Relaxed structures: amorphous Zr72Al16Cu12

A learned potential made each cell by melting and quenching, and DFT then relaxed it at 0 K.

A cell of the glass, with its volume free (16 Al, 12 Cu and 72 Zr atoms), relaxed in r2SCAN:
100
Lattice="12.7507 0 0 0 12.7507 0 0 0 12.7507" pbc="T T T"
Al 10.725 9.235 0.057
Al 2.961 1.733 0.264
Zr 0.015 6.963 0.52
Zr 0.974 3.868 0.569
Zr 9.254 6.676 0.748
Al 8.097 0.914 0.782
Cu 8.466 3.51 0.764
Zr 7.855 9.283 0.976
Zr 5.252 0.082 1.171
Zr 3.938 4.389 1.443
Al 5.375 7.106 1.414
Zr 2.855 8.503 1.437
Zr 0.406 0.864 1.776
Zr 0.239 9.762 1.918
Zr 2.569 11.764 2.025
Zr 10.518 12.025 1.962
Al 6.729 4.814 2.064
Cu 11.543 3.017 2.173
Zr 5.267 9.812 2.493
Zr 11.547 5.686 2.824
Cu 9.111 4.775 2.871
Zr 10.347 8.985 2.978
Zr 3.22 1.917 3.106
Zr 6.453 1.962 3.114
Zr 9.385 2.055 3.072
Zr 7.638 11.667 3.053
Zr 2.053 6.065 3.182
Zr 7.606 7.374 3.315
Al 0.887 3.559 3.373
Cu 4.78 4.126 4.057
Zr 2.844 9.468 4.226
Zr 0.236 11.352 4.218
Zr 4.746 6.785 4.271
Zr 4.615 12.113 4.36
Zr 0.252 8.12 4.531
Zr 12.167 1.568 4.737
Zr 7.403 4.511 4.898
Zr 9.885 12.316 5.004
Zr 10.082 6.82 5.225
Al 0.144 5.336 5.297
Zr 8.392 9.536 5.267
Zr 10.41 3.715 5.569
Cu 11.026 9.788 5.629
Zr 2.108 0.648 5.723
Al 7.967 1.89 5.689
Zr 2.559 3.858 5.73
Zr 5.057 1.93 5.858
Zr 5.297 9.415 5.906
Al 7.133 7.025 6.173
Zr 7.195 11.951 6.448
Zr 2.448 7.063 6.609
Zr 2.054 10.202 6.903
Zr 12.236 12.075 6.961
Zr 5.107 4.904 7.105
Zr 9.878 1.296 7.623
Zr 0.166 2.543 7.588
Zr 12.208 8.588 7.604
Zr 4.463 12.131 7.572
Cu 7.343 9.146 7.75
Zr 8.305 4.179 7.859
Zr 12.143 5.702 7.984
Zr 9.45 7.221 8.025
Zr 9.693 10.642 8.198
Zr 3.555 2.408 8.379
Cu 4.699 8.656 8.362
Al 2.055 4.767 8.504
Zr 6.579 1.376 8.572
Al 1.776 0.093 8.752
Zr 6.776 6.864 9.117
Al 0.427 10.621 9.356
Zr 1.543 7.573 9.547
Cu 8.532 12.585 9.471
Zr 4.198 6.328 9.616
Zr 6.412 10.803 9.601
Zr 10.938 3.563 9.659
Al 5.968 3.91 9.756
Zr 3.207 10.164 9.805
Zr 11.486 0.323 9.864
Al 8.996 5.596 10.456
Zr 11.355 7.318 10.534
Cu 11.094 10.079 10.46
Zr 4.316 0.398 10.721
Zr 0.852 2.293 10.715
Zr 8.517 2.524 10.732
Al 0.518 5.183 10.825
Zr 8.497 8.625 10.779
Zr 3.325 3.875 11.138
Cu 6.932 0.405 11.33
Zr 5.351 8.492 11.583
Zr 1.54 12.311 11.714
Zr 9.147 11.571 11.819
Zr 6.382 5.643 11.949
Zr 0.971 9.445 11.873
Zr 3.004 6.548 12.217
Cu 6.416 10.973 12.358
Cu 11.855 11.56 12.449
Zr 10.902 1.542 12.544
Zr 10.81 4.598 12.525
Al 3.881 10.718 12.467
Zr 5.921 2.677 12.559

A cell of the glass, with its volume free (16 Al, 12 Cu and 72 Zr atoms), relaxed in r2SCAN:
100
Lattice="12.7662 0 0 0 12.7662 0 0 0 12.7662" pbc="T T T"
Al 5.779 11.09 0.096
Cu 6.356 0.856 0.279
Al 4.695 5.553 0.302
Zr 7.512 6.665 0.303
Cu 2.522 9.8 0.445
Al 10.353 11.199 0.815
Zr 1.655 1.709 0.914
Zr 11.573 2.985 0.969
Zr 11.804 6.058 1.002
Zr 4.822 8.413 1.047
Zr 8.09 9.482 1.121
Zr 1.984 4.804 1.512
Zr 4.578 2.758 1.577
Al 9.01 4.193 1.564
Al 11.189 8.862 1.667
Zr 3.692 12.233 1.755
Cu 7.294 2.434 2.138
Zr 1.272 8.032 2.102
Zr 7.786 12.385 2.159
Zr 0.487 10.836 2.346
Zr 11.587 0.413 2.452
Zr 6.478 5.238 2.535
Cu 5.627 10.608 2.577
Zr 9.415 7.013 2.781
Cu 3.22 9.779 2.875
Zr 6.907 8.298 3.446
Zr 3.667 6.423 3.46
Zr 9.584 1.924 3.648
Zr 0.332 2.952 3.595
Al 10.679 4.62 3.69
Zr 9.613 10.296 3.691
Cu 3.456 1.916 3.755
Zr 1.57 0.231 3.938
Zr 0.441 6.026 4.059
Al 11.808 8.568 4.252
Al 5.054 3.757 4.445
Zr 6.508 1.187 4.481
Al 6.885 11.026 4.577
Zr 3.959 11.746 4.896
Zr 4.635 8.949 5.045
Zr 1.654 9.338 5.085
Zr 8.042 4.095 5.168
Zr 11.992 11.569 5.199
Zr 5.92 6.307 5.443
Cu 11.957 1.398 5.538
Zr 2.374 3.924 5.556
Zr 9.879 6.743 5.771
Zr 9.047 12.423 5.968
Zr 12.162 4.421 6.2
Zr 4.279 1.599 6.419
Zr 7.559 8.958 6.466
Zr 10.433 9.674 6.724
Zr 2.926 6.63 6.751
Zr 1.436 0.29 7.027
Zr 9.995 2.462 7.003
Zr 12.616 7.347 7.055
Zr 6.064 11.991 7.1
Al 7.17 1.851 7.249
Zr 5.334 4.386 7.418
Cu 0.347 10.16 7.391
Al 7.782 5.882 7.535
Zr 3.335 10.04 7.588
Cu 0.016 2.474 7.857
Zr 2.768 2.977 8.423
Zr 5.407 7.585 8.378
Zr 11.435 12.525 8.391
Al 8.305 10.779 8.494
Zr 10.639 5.395 8.597
Cu 5.732 10.169 8.835
Zr 0.982 5.101 8.912
Zr 9.144 7.932 8.91
Zr 3.695 12.73 8.995
Zr 8.193 3.529 9.284
Zr 1.946 8.027 9.341
Al 11.829 9.105 9.325
Zr 8.97 0.67 9.402
Zr 5.455 2.391 9.636
Al 3.747 5.638 9.602
Zr 1.136 11.188 9.709
Zr 11.061 2.68 10.008
Zr 6.753 5.805 10.298
Zr 1.161 1.439 10.369
Zr 6.516 12.39 10.377
Al 12.243 6.852 10.697
Zr 9.991 10.679 10.731
Zr 3.903 10.047 10.862
Zr 7.054 9.111 10.96
Cu 4.747 7.346 11.231
Zr 3.162 3.631 11.629
Zr 9.817 4.932 11.644
Zr 0.295 4.264 11.679
Zr 11.762 0.169 11.85
Zr 3.964 0.704 11.815
Zr 9.927 8.015 11.926
Zr 2.166 6.938 12.106
Zr 12.734 9.582 12.126
Zr 6.806 3.492 12.306
Cu 8.198 11.82 12.284
Al 1.65 11.931 12.429
Zr 9.185 1.54 12.701

A cell of the glass, with its volume free (16 Al, 12 Cu and 72 Zr atoms), relaxed in r2SCAN:
100
Lattice="12.7441 0 0 0 12.7441 0 0 0 12.7441" pbc="T T T"
Cu 11.111 1.88 0.037
Zr 1.148 10.644 0.037
Zr 4.327 4.059 0.199
Zr 4.91 7.263 0.754
Zr 7.246 9.63 0.784
Zr 11.342 12.03 1.028
Zr 7.966 6.663 1.185
Zr 4.096 10.983 1.161
Al 6.548 12.575 1.165
Zr 1.761 2.932 1.317
Zr 0.019 8.026 1.254
Zr 10.012 3.997 1.463
Zr 7.16 2.816 1.601
Cu 9.487 1.222 1.704
Cu 8.7 11.559 1.881
Zr 1.666 0.099 1.951
Al 12.587 5.121 2.127
Cu 5.605 4.887 2.383
Zr 4.525 1.456 2.521
Zr 2.655 5.695 2.522
Zr 10.142 9.311 2.546
Zr 2.664 8.676 2.682
Al 10.423 6.555 2.751
Cu 5.298 9.238 2.793
Zr 12.153 1.936 2.976
Cu 7.636 0.77 3.241
Zr 0.118 10.489 3.208
Zr 8.051 5.136 3.741
Al 5.068 6.89 3.696
Zr 7.656 8.41 3.928
Zr 6.494 11.35 3.986
Cu 1.128 4.198 4.131
Zr 3.329 11.62 4.148
Zr 0.147 7.296 4.157
Zr 9.642 2.165 4.314
Zr 9.813 11.87 4.27
Zr 2.119 1.726 4.448
Al 6.677 2.699 4.474
Zr 4.23 4.094 4.645
Zr 11.109 4.62 4.728
Zr 12.564 12.43 5.467
Al 4.704 1.23 5.578
Zr 9.904 7.077 5.641
Zr 4.775 9.241 5.587
Al 1.523 9.522 5.609
Zr 2.91 6.77 5.685
Zr 11.017 9.642 5.705
Zr 6.634 6.112 5.919
Al 12.614 2.508 5.959
Zr 7.695 0.65 6.284
Al 8.28 3.663 6.341
Al 0.91 4.896 6.436
Cu 5.483 11.806 6.48
Zr 7.8 10.053 6.621
Cu 5.86 3.132 7.003
Zr 2.694 11.948 7.029
Al 10.404 1.915 7.22
Zr 2.775 2.812 7.333
Zr 12.687 7.379 7.3
Al 4.494 5.217 7.555
Zr 10.303 5.105 7.77
Cu 8.377 7.562 7.835
Zr 10.194 11.792 7.906
Al 0.189 10.345 8.036
Zr 5.698 7.807 8.088
Zr 2.703 8.64 8.24
Zr 0.202 0.597 8.274
Zr 4.847 0.738 8.64
Zr 7.254 5.216 8.687
Zr 5.029 10.388 8.77
Zr 0.039 3.48 8.853
Zr 10.57 8.386 9.031
Zr 7.457 12.383 9.024
Zr 8.067 2.49 9.119
Zr 2.111 5.777 9.057
Cu 2.417 1.419 9.559
Zr 4.857 3.39 9.766
Zr 8.223 9.964 9.798
Al 12.126 6.11 9.896
Zr 10.726 1.462 10.076
Zr 2.362 11.365 10.071
Zr 4.783 6.305 10.521
Zr 0.491 8.618 10.581
Zr 11.683 11.376 10.639
Zr 9.945 4.507 10.663
Zr 8.175 7.179 10.826
Al 2.228 3.462 10.954
Cu 6.038 8.753 11.143
Zr 3.412 8.934 11.395
Zr 5.687 11.422 11.364
Zr 0.602 1.043 11.626
Zr 6.161 1.601 11.692
Zr 7.014 4.618 11.8
Zr 8.819 12.317 11.93
Al 8.811 2.376 12.084
Zr 12.536 4.268 12.111
Zr 10.291 9.434 12.14
Zr 3.455 0.951 12.169
Zr 2.084 6.32 12.349
Zr 10.752 6.67 12.452

A cell of the glass, with its volume free (16 Al, 12 Cu and 72 Zr atoms), relaxed in r2SCAN:
100
Lattice="12.7589 0 0 0 12.7589 0 0 0 12.7589" pbc="T T T"
Zr 8.556 5.2 0.08
Zr 11.112 7.428 0.23
Zr 5.287 4.74 0.259
Zr 7.79 12.489 0.38
Zr 10.677 2.851 0.671
Zr 1.49 6.879 0.676
Zr 3.168 1.633 0.956
Zr 6.433 7.501 1.087
Zr 1.952 10.116 1.207
Al 7.48 2.641 1.354
Zr 10.709 10.502 1.595
Zr 0.143 0.282 1.686
Zr 0.868 3.292 1.654
Al 4.927 10.058 2.047
Cu 3.239 4.464 2.054
Zr 4.046 7.154 2.254
Zr 6.013 0.19 2.427
Zr 11.735 5.483 2.413
Zr 9.058 7.038 2.506
Zr 9.651 0.692 2.67
Zr 7.967 10.379 2.691
Al 9.245 3.987 2.774
Zr 12.675 8.28 2.84
Zr 6.475 5.207 3.232
Zr 2.983 12.416 3.234
Zr 4.902 2.847 3.267
Al 0.408 10.971 3.631
Cu 7.645 2.522 3.878
Zr 1.747 5.866 3.883
Zr 2.615 9.187 4.014
Zr 11.752 3.135 4.078
Zr 6.722 8.113 4.117
Cu 12.489 0.539 4.489
Zr 2.055 2.529 4.542
Zr 10.116 8.529 4.609
Zr 5.441 10.945 4.639
Zr 10.484 11.384 4.703
Cu 11.657 6.302 4.946
Zr 9.047 5.291 5.223
Cu 4.442 7.403 5.151
Zr 7.517 0.297 5.363
Zr 4.486 0.979 5.718
Zr 9.94 1.531 5.762
Zr 0.081 9.015 5.84
Zr 3.919 4.759 5.901
Al 8.121 10.218 5.94
Cu 6.421 6.079 6.005
Zr 1.736 12.209 6.075
Zr 6.574 3.408 6.248
Zr 0.649 4.921 6.386
Al 2.42 7.293 6.428
Al 8.285 7.633 6.63
Al 0.012 2.033 6.708
Cu 6.107 8.934 6.67
Zr 3.649 9.871 6.808
Al 11.833 12.065 7.104
Zr 10.539 3.931 7.37
Zr 6.032 11.65 7.537
Zr 10.797 6.601 7.777
Zr 2.679 2.701 7.885
Cu 0.547 7.282 7.915
Zr 10.596 9.373 7.955
Zr 9.102 12.028 8.091
Zr 5.149 7.046 8.182
Zr 8.182 2.225 8.319
Zr 7.91 5.455 8.495
Zr 1.032 10.178 8.567
Zr 5.432 1.722 8.707
Al 2.531 5.636 8.704
Cu 2.678 8.128 8.92
Zr 7.724 9.168 8.957
Zr 0.813 0.481 9.098
Zr 3.523 12.135 9.12
Zr 10.889 1.631 9.181
Zr 0.233 4.054 9.28
Zr 4.987 4.433 9.61
Al 11.473 11.485 9.643
Zr 4.834 9.619 9.787
Zr 6.755 12.136 10.32
Zr 10.228 4.534 10.41
Al 9.743 7.489 10.372
Zr 0.352 7.202 10.496
Zr 3.098 1.703 10.808
Cu 7.296 4.067 10.795
Zr 6.753 6.997 10.917
Al 2.332 9.578 11.147
Zr 9.368 10.38 11.146
Zr 3.714 6.928 11.202
Zr 8.65 1.893 11.328
Zr 0.196 2.086 11.604
Zr 2.454 4.411 11.719
Al 1.497 12.163 11.745
Zr 12.348 9.896 11.854
Zr 5.726 1.819 12
Al 6.651 9.867 12.104
Al 12.423 4.91 12.246
Zr 10.932 12.695 12.161
Zr 4.401 11.788 12.388
Cu 8.635 8.327 12.66
Cu 4.312 8.999 12.678

A cell of the glass, with its volume free (16 Al, 12 Cu and 72 Zr atoms), relaxed in r2SCAN:
100
Lattice="12.7442 0 0 0 12.7442 0 0 0 12.7442" pbc="T T T"
Zr 6.909 2.119 0.065
Zr 9.784 3.861 0.067
Zr 3.89 4.655 0.222
Cu 7.718 8.173 0.907
Zr 12.044 11.953 0.95
Zr 6.887 4.99 0.998
Zr 9.212 0.701 1.192
Zr 8.86 10.527 1.184
Zr 4.224 2.039 1.416
Cu 6.449 12.351 1.441
Zr 0.64 6.995 1.61
Zr 1.206 1.731 1.705
Zr 9.762 6.691 1.826
Cu 11.269 1.964 2.038
Zr 3.824 7.154 2.033
Zr 3.649 11.993 2.022
Al 11.396 9.242 2.085
Zr 1.529 9.758 2.072
Zr 11.913 4.549 2.427
Zr 9.018 3.734 2.684
Zr 5.764 9.65 2.692
Zr 2.053 4.497 2.959
Zr 6.831 1.773 3.195
Zr 6.92 6.778 3.197
Zr 5.043 4.338 3.442
Zr 10.815 12.052 3.533
Al 7.788 11.807 3.627
Al 1.089 12.286 3.66
Zr 9.031 9.164 3.782
Zr 3.068 1.746 4.3
Zr 11.402 7.132 4.382
Zr 12.452 2.157 4.465
Zr 3.287 10.266 4.477
Zr 1.818 7.277 4.577
Zr 5.148 12.484 4.575
Cu 7.597 4.111 4.768
Zr 12.7 9.925 4.913
Zr 9.379 1.703 5.028
Zr 4.687 7.424 4.96
Al 10.341 4.463 5.182
Cu 9.143 11.51 5.673
Zr 8.253 6.866 5.803
Zr 6.608 9.792 5.808
Al 5.757 2.576 5.875
Zr 3.253 4.414 5.945
Cu 5.987 5.331 6
Zr 0.386 4.968 6.089
Zr 1.817 12.163 6.518
Zr 11.447 12.65 6.451
Zr 7.071 0.032 6.669
Al 1.435 2.328 6.737
Zr 10.046 9.259 6.696
Zr 0.081 7.922 7.094
Zr 2.964 9.193 7.146
Al 4.504 11.45 7.098
Zr 8.301 3.88 7.422
Cu 5.717 7.541 7.387
Zr 11.445 2.913 7.498
Zr 10.564 6.101 7.506
Zr 3.068 6.595 7.837
Al 9.285 1.309 7.927
Zr 3.889 1.371 7.946
Zr 5.298 4.302 8.246
Cu 7.619 9.091 8.193
Zr 12.414 10.627 8.462
Al 0.897 0.882 8.822
Zr 9.042 11.407 8.808
Zr 7.732 6.602 8.92
Zr 2.29 3.975 9.214
Cu 11.24 0.493 9.289
Zr 6.743 1.486 9.359
Zr 6.072 11.183 9.415
Zr 0.146 5.825 9.482
Al 1.657 8.642 9.613
Zr 2.787 11.433 9.607
Zr 10.642 8.155 9.725
Zr 4.809 8.551 9.729
Cu 12.647 2.984 9.877
Zr 10.186 4.514 9.957
Cu 4.541 5.753 10.245
Zr 4.544 2.674 10.733
Zr 9.252 1.703 10.773
Zr 7.053 4.372 10.795
Al 0.19 12.038 10.824
Zr 8.015 9.199 10.921
Zr 10.361 11.238 11.329
Zr 2.101 1.549 11.481
Zr 2.388 6.718 11.611
Al 8.75 6.521 11.747
Al 7.654 12.156 11.667
Zr 4.656 12.527 11.81
Zr 0.042 9.272 11.944
Zr 11.848 1.726 11.953
Al 11.55 6.357 12.08
Zr 5.664 7.226 12.241
Zr 3.312 9.396 12.292
Zr 0.821 4.228 12.439
Cu 10.225 8.515 12.55
Al 6.04 10.169 12.647
Al 1.922 11.731 12.626

A cell of the glass, with its volume free (16 Al, 12 Cu and 72 Zr atoms), relaxed in r2SCAN:
100
Lattice="12.7448 0 0 0 12.7448 0 0 0 12.7448" pbc="T T T"
Zr 0.697 10.531 0.034
Al 11.642 8.282 0.081
Zr 5.406 8.77 0.087
Al 7.522 6.282 0.281
Zr 6.723 1.221 0.674
Cu 11.842 5.856 0.855
Zr 1.656 0.344 0.986
Al 9.689 1.601 0.965
Zr 10.438 10.878 1.018
Al 7.306 10.905 1.084
Zr 3.138 3.317 1.209
Zr 4.426 11.89 1.185
Cu 9.753 7.242 1.37
Zr 12.589 2.931 1.454
Zr 9.451 4.434 1.533
Al 3.022 9.569 1.775
Zr 6.064 4.239 1.911
Zr 3.545 6.568 1.906
Al 0.888 7.852 1.995
Al 6.287 7.121 2.428
Zr 11.795 0.191 2.546
Cu 11.467 8.873 2.612
Zr 1.155 5.168 3.036
Zr 8.621 8.937 3.019
Cu 6.311 12.305 3.008
Zr 4.74 1.646 3.244
Zr 8.841 12.349 3.207
Zr 5.625 9.746 3.264
Zr 0.803 10.724 3.315
Zr 7.82 2.41 3.401
Zr 11.183 6.23 3.541
Zr 1.603 1.468 3.624
Zr 8.303 5.584 3.946
Zr 10.778 2.788 4.009
Zr 3.491 11.586 4.321
Al 3.171 3.677 4.425
Zr 3.248 8.405 4.407
Zr 4.966 5.795 4.535
Zr 10.796 10.573 4.706
Zr 0.263 8.046 4.935
Al 6.805 7.88 5.203
Cu 2.238 6.003 5.345
Zr 12.367 0.359 5.452
Zr 7.865 10.571 5.53
Zr 6.164 0.278 5.572
Cu 8.663 3.296 5.74
Zr 0.505 3.633 5.705
Zr 5.807 3.352 5.92
Al 10.401 5.003 5.978
Zr 9.779 7.852 5.97
Zr 9.295 0.497 6.2
Zr 3.256 1.282 6.224
Zr 4.935 9.988 6.548
Zr 1.583 11.112 6.698
Zr 7.663 5.624 7.075
Zr 2.461 8.128 7.191
Zr 11.044 2.549 7.337
Zr 3.012 4.394 7.299
Zr 12.593 6.34 7.342
Zr 5.021 6.69 7.541
Zr 11.945 9.571 7.469
Cu 0.934 1.432 7.667
Al 7.281 8.562 7.762
Cu 5.225 1.616 8.105
Zr 7.887 2.733 8.164
Al 11.649 12.411 8.151
Zr 6.901 12.12 8.333
Zr 9.25 10.688 8.494
Zr 3.843 11.944 8.699
Zr 10.215 4.887 8.976
Al 2.904 2.022 9.088
Zr 9.895 7.914 9.105
Zr 0.644 4.083 9.314
Zr 5.414 4.056 9.296
Zr 9.494 1.076 9.608
Zr 4.686 8.901 9.622
Zr 1.518 9.523 9.557
Cu 12.205 1.747 9.684
Zr 2.731 6.406 9.659
Cu 7.304 9.536 9.985
Zr 1.226 12.481 10
Zr 7.137 6.606 10.121
Zr 12.539 6.971 10.285
Al 6.601 1.424 10.402
Zr 11.284 10.352 10.664
Cu 3.154 3.784 10.834
Zr 6.006 11.434 11.287
Al 3.312 10.829 11.464
Zr 3.927 1.027 11.579
Al 1.262 2.359 11.64
Zr 11.235 3.521 11.596
Zr 8.065 3.662 11.596
Zr 9.937 6.159 11.599
Zr 8.746 12.07 11.601
Zr 11.762 0.426 12.006
Cu 5.39 3.209 11.99
Zr 4.68 5.804 12.049
Zr 2.286 8.117 12.097
Zr 8.643 8.929 12.077
Zr 1.368 5.261 12.439
